Relaxed structures from a DFT study of the aqueous equilibrium C4H6NO4⁻ ⇌ C4H5NO4²⁻ + H⁺; ligand, in any protonation state: iminodiacetate

They can include metastable forms and fragments. Learned potentials proposed many of the starting structures.

A dissolved species (4 C, 5 H, 1 N and 4 O atoms, charge -2, singlet), relaxed in B3LYP-D4 in a continuum of water:
14
pbc="F F F"
N 0.521 -0.652 0.182
C -0.456 -0.623 1.254
C -0.886 0.766 1.783
O -1.962 0.808 2.448
O -0.129 1.752 1.568
C 0.021 -0.149 -1.089
C 1.122 0.122 -2.121
O 2.313 0.232 -1.719
O 0.747 0.258 -3.322
H 1.35 -0.12 0.448
H -0.053 -1.163 2.129
H -1.361 -1.17 0.945
H -0.694 -0.87 -1.519
H -0.533 0.809 -0.988

A dissolved species (4 C, 5 H, 1 N and 4 O atoms, charge -2, singlet), relaxed in B3LYP-D4 in a continuum of water:
14
pbc="F F F"
N 0.368 0.363 0.885
C 0.64 -0.994 0.446
C 1.505 -1.165 -0.825
O 1.425 -2.282 -1.414
O 2.265 -0.219 -1.169
C -0.503 1.118 -0.001
C -2.006 0.787 0.101
O -2.445 0.159 1.101
O -2.722 1.215 -0.852
H 1.246 0.866 1.007
H 1.175 -1.537 1.247
H -0.309 -1.531 0.294
H -0.225 1.03 -1.07
H -0.415 2.189 0.25

A dissolved species (4 C, 5 H, 1 N and 4 O atoms, charge -2, singlet), relaxed in B3LYP-D4 in a continuum of water:
14
pbc="F F F"
N -0.227 0.339 -0.153
C 0.65 -0.423 -1.025
C 0.128 -0.575 -2.46
O 0.964 -0.979 -3.319
O -1.088 -0.334 -2.692
C 0.169 0.28 1.243
C -0.86 0.878 2.211
O -2.037 1.07 1.802
O -0.456 1.104 3.388
H -1.184 0.002 -0.252
H 0.826 -1.459 -0.653
H 1.644 0.052 -1.065
H 1.127 0.808 1.383
H 0.346 -0.763 1.592

A dissolved species with 12 outer waters (4 C, 29 H, 1 N and 16 O atoms, charge -2, singlet), relaxed in B3LYP-D4 in a continuum of water:
50
pbc="F F F"
N 0.331 -0.819 0.404
C -0.609 -0.846 1.512
C -1.359 0.464 1.806
O -2.409 0.367 2.508
O -0.884 1.552 1.384
C -0.303 -0.714 -0.905
C 0.639 -0.268 -2.019
O 1.703 0.343 -1.712
O 0.267 -0.499 -3.204
H 0.985 -0.048 0.53
H -0.068 -1.1 2.439
H -1.349 -1.644 1.351
H -0.75 -1.681 -1.182
H -1.129 0.025 -0.916
O 3.856 -0.976 -0.484
H 3.136 -0.533 -0.983
H 3.383 -1.698 -0.006
O 3.365 1.343 -3.689
H 2.801 1.003 -2.955
H 2.839 1.099 -4.478
O 1.44 0.324 -5.513
H 1.004 0.042 -4.667
H 0.85 0.996 -5.886
O -3.793 -0.976 -1.512
H -4.695 -1.213 -1.771
H -3.249 -1.147 -2.318
O -2.202 -1.474 -3.729
H -1.293 -1.12 -3.537
H -2.496 -0.998 -4.519
O -2.136 3.94 1.954
H -2.916 3.601 2.44
H -1.657 3.105 1.73
O -3.354 -1.974 3.524
H -3.902 -1.69 4.27
H -2.992 -1.133 3.145
O 3.543 0.812 1.659
H 2.821 1.379 1.298
H 3.767 0.218 0.905
O 2.229 -2.731 0.964
H 1.478 -2.125 0.681
H 2.46 -2.378 1.85
O 1.551 2.292 0.345
H 1.631 1.733 -0.457
H 0.673 2.04 0.72
O 2.734 -1.221 3.32
H 3.497 -1.427 3.881
H 3.016 -0.436 2.784
O -4.082 2.348 3.284
H -4.896 2.218 2.775
H -3.473 1.624 2.98

A dissolved species with 12 outer waters (4 C, 29 H, 1 N and 16 O atoms, charge -2, singlet), relaxed in B3LYP-D4 in a continuum of water:
50
pbc="F F F"
N -0.044 -0.667 0.539
C -1.044 -0.59 1.591
C -1.176 0.755 2.322
O -2.216 0.911 3.028
O -0.248 1.603 2.223
C -0.377 0.09 -0.664
C 0.795 0.209 -1.634
O 1.966 0.147 -1.169
O 0.515 0.411 -2.851
H 0.862 -0.364 0.896
H -0.808 -1.336 2.369
H -2.029 -0.864 1.185
H -1.223 -0.392 -1.177
H -0.69 1.13 -0.44
O 3.149 -3.129 -2.959
H 3.455 -2.189 -3.005
H 2.171 -3.085 -3.077
O 2.242 1.953 1.021
H 1.363 1.793 1.43
H 2.255 1.342 0.256
O 0.328 -3.245 -0.307
H 1.289 -3.421 -0.198
H 0.195 -2.308 0.041
O 2.251 0.639 -4.915
H 1.937 0.007 -5.579
H 1.605 0.561 -4.162
O -0.123 4.033 3.415
H 0.667 4.016 3.976
H -0.157 3.135 2.991
O -4.754 4.484 3.802
H -3.942 3.998 4.096
H -5.239 4.669 4.62
O -4.123 -1.009 3.315
H -4.719 -0.643 3.985
H -3.422 -0.318 3.198
O 0.357 -3.035 -3.013
H 0.268 -3.128 -2.025
H -0.047 -3.835 -3.379
O -2.51 3.125 4.575
H -1.7 3.621 4.326
H -2.428 2.302 4.026
O -1.944 0.076 -3.965
H -1.068 0.217 -3.524
H -2.073 0.866 -4.51
O 3.112 -3.654 -0.281
H 3.201 -3.506 -1.259
H 3.388 -4.572 -0.138
O 3.93 -0.479 -2.953
H 3.266 -0.207 -2.269
H 3.538 -0.116 -3.777

A dissolved species with 12 outer waters (4 C, 29 H, 1 N and 16 O atoms, charge -2, singlet), relaxed in B3LYP-D4 in a continuum of water:
50
pbc="F F F"
N -0.871 -0.552 0.117
C -1.764 -0.715 1.253
C -1.72 0.391 2.319
O -2.733 0.457 3.094
O -0.716 1.131 2.419
C -1.258 0.527 -0.79
C -0.149 0.929 -1.759
O 1.054 0.757 -1.395
O -0.489 1.456 -2.851
H 0.08 -0.394 0.45
H -1.513 -1.652 1.778
H -2.799 -0.822 0.897
H -2.148 0.225 -1.362
H -1.526 1.457 -0.249
O -3.096 1.815 -3.586
H -3.038 2.294 -4.426
H -2.156 1.682 -3.308
O 5.577 -0.584 0.327
H 4.701 -0.762 0.761
H 6.184 -1.235 0.71
O -0.461 -2.905 -1.19
H -0.641 -3.617 -0.558
H -0.685 -2.049 -0.695
O 2.092 -1.81 -1.215
H 1.723 -0.903 -1.314
H 1.29 -2.382 -1.235
O -2.665 2.226 5.156
H -2.679 1.584 4.4
H -3.479 2.043 5.648
O 1.769 1.377 1.247
H 0.887 1.28 1.677
H 1.571 1.265 0.291
O 1.488 1.773 -4.782
H 0.766 1.681 -4.116
H 2.292 1.601 -4.248
O 3.402 1.316 -2.736
H 3.89 0.468 -2.632
H 2.558 1.164 -2.248
O 4.626 -1.18 -2.234
H 3.763 -1.571 -1.977
H 5.059 -0.994 -1.369
O -5.204 0.504 1.825
H -5.108 -0.065 1.047
H -4.323 0.466 2.262
O 3.073 -1.081 1.307
H 2.705 -1.458 0.475
H 2.624 -0.204 1.381
O -3.818 -1.899 4.072
H -4.699 -1.962 3.675
H -3.438 -1.074 3.689
